Relaxed crystal structures

Ti6N (R-3), relaxed in r2SCAN:
{"group": "R-3", "cell": {"a": 5.111, "c": 14.267}, "sites": [["N", "3a", 0, 0, 0], ["Ti", "18f", 0.3258, -0.0008, 0.0864]]}

Ti9N (R-3m), relaxed in r2SCAN:
{"group": "R-3m", "cell": {"a": 2.943, "c": 64.264}, "sites": [["N", "3a", 0, 0, 0], ["Ti", "6c", 0, 0, 0.3147], ["Ti", "6c", 0, 0, 0.3895], ["Ti", "6c", 0, 0, 0.0928], ["Ti", "6c", 0, 0, 0.2035], ["Ti", "3b", 0, 0, 0.5]]}

Ti9N (C2/m), relaxed in r2SCAN:
{"group": "C2/m", "cell": {"a": 5.102, "b": 8.816, "c": 7.307, "beta": 103.38}, "sites": [["N", "2a", 0, 0, 0], ["Ti", "4i", 0.7303, 0, 0.1723], ["Ti", "8j", 0.7199, 0.3365, 0.1731], ["Ti", "2d", 0, 0.5, 0.5], ["Ti", "4h", 0, 0.1657, 0.5]]}

Ti9N (P-3m1), relaxed in r2SCAN:
{"group": "P-3m1", "cell": {"a": 2.943, "c": 21.181}, "sites": [["N", "1a", 0, 0, 0], ["Ti", "2d", "2/3", "1/3", 0.0567], ["Ti", "2d", "1/3", "2/3", 0.1689], ["Ti", "2d", "2/3", "1/3", 0.2794], ["Ti", "2d", "1/3", "2/3", 0.3892], ["Ti", "1b", 0, 0, 0.5]]}

TiCN2 (R-3m), relaxed in r2SCAN:
{"group": "R-3m", "cell": {"a": 3.103, "c": 15.059}, "sites": [["Ti", "3a", 0, 0, 0], ["C", "3b", 0, 0, 0.5], ["N", "6c", 0, 0, 0.4184]]}

Ti6C (R-3), relaxed in r2SCAN:
{"group": "R-3", "cell": {"a": 5.146, "c": 14.47}, "sites": [["C", "3a", 0, 0, 0], ["Ti", "18f", 0.3284, 0.0009, 0.0866]]}

Ti9N (Cmmm), relaxed in r2SCAN:
{"group": "Cmmm", "cell": {"a": 8.115, "b": 13.539, "c": 2.878}, "sites": [["N", "2a", 0, 0, 0], ["Ti", "4i", 0, 0.1594, 0], ["Ti", "2b", 0.5, 0, 0], ["Ti", "4h", 0.1734, 0, 0.5], ["Ti", "8q", 0.1627, 0.3305, 0.5]]}

Ti3N (R-3), relaxed in r2SCAN:
{"group": "R-3", "cell": {"a": 5.179, "c": 14.23}, "sites": [["N", "6c", 0, 0, 0.3326], ["Ti", "18f", 0.3443, -0.0005, 0.0844]]}

Ti9N (R-3m), relaxed in r2SCAN:
{"group": "R-3m", "cell": {"a": 2.948, "c": 63.221}, "sites": [["N", "3a", 0, 0, 0], ["Ti", "6c", 0, 0, 0.3523], ["Ti", "6c", 0, 0, 0.2767], ["Ti", "6c", 0, 0, 0.4264], ["Ti", "6c", 0, 0, 0.2034], ["Ti", "3b", 0, 0, 0.5]]}
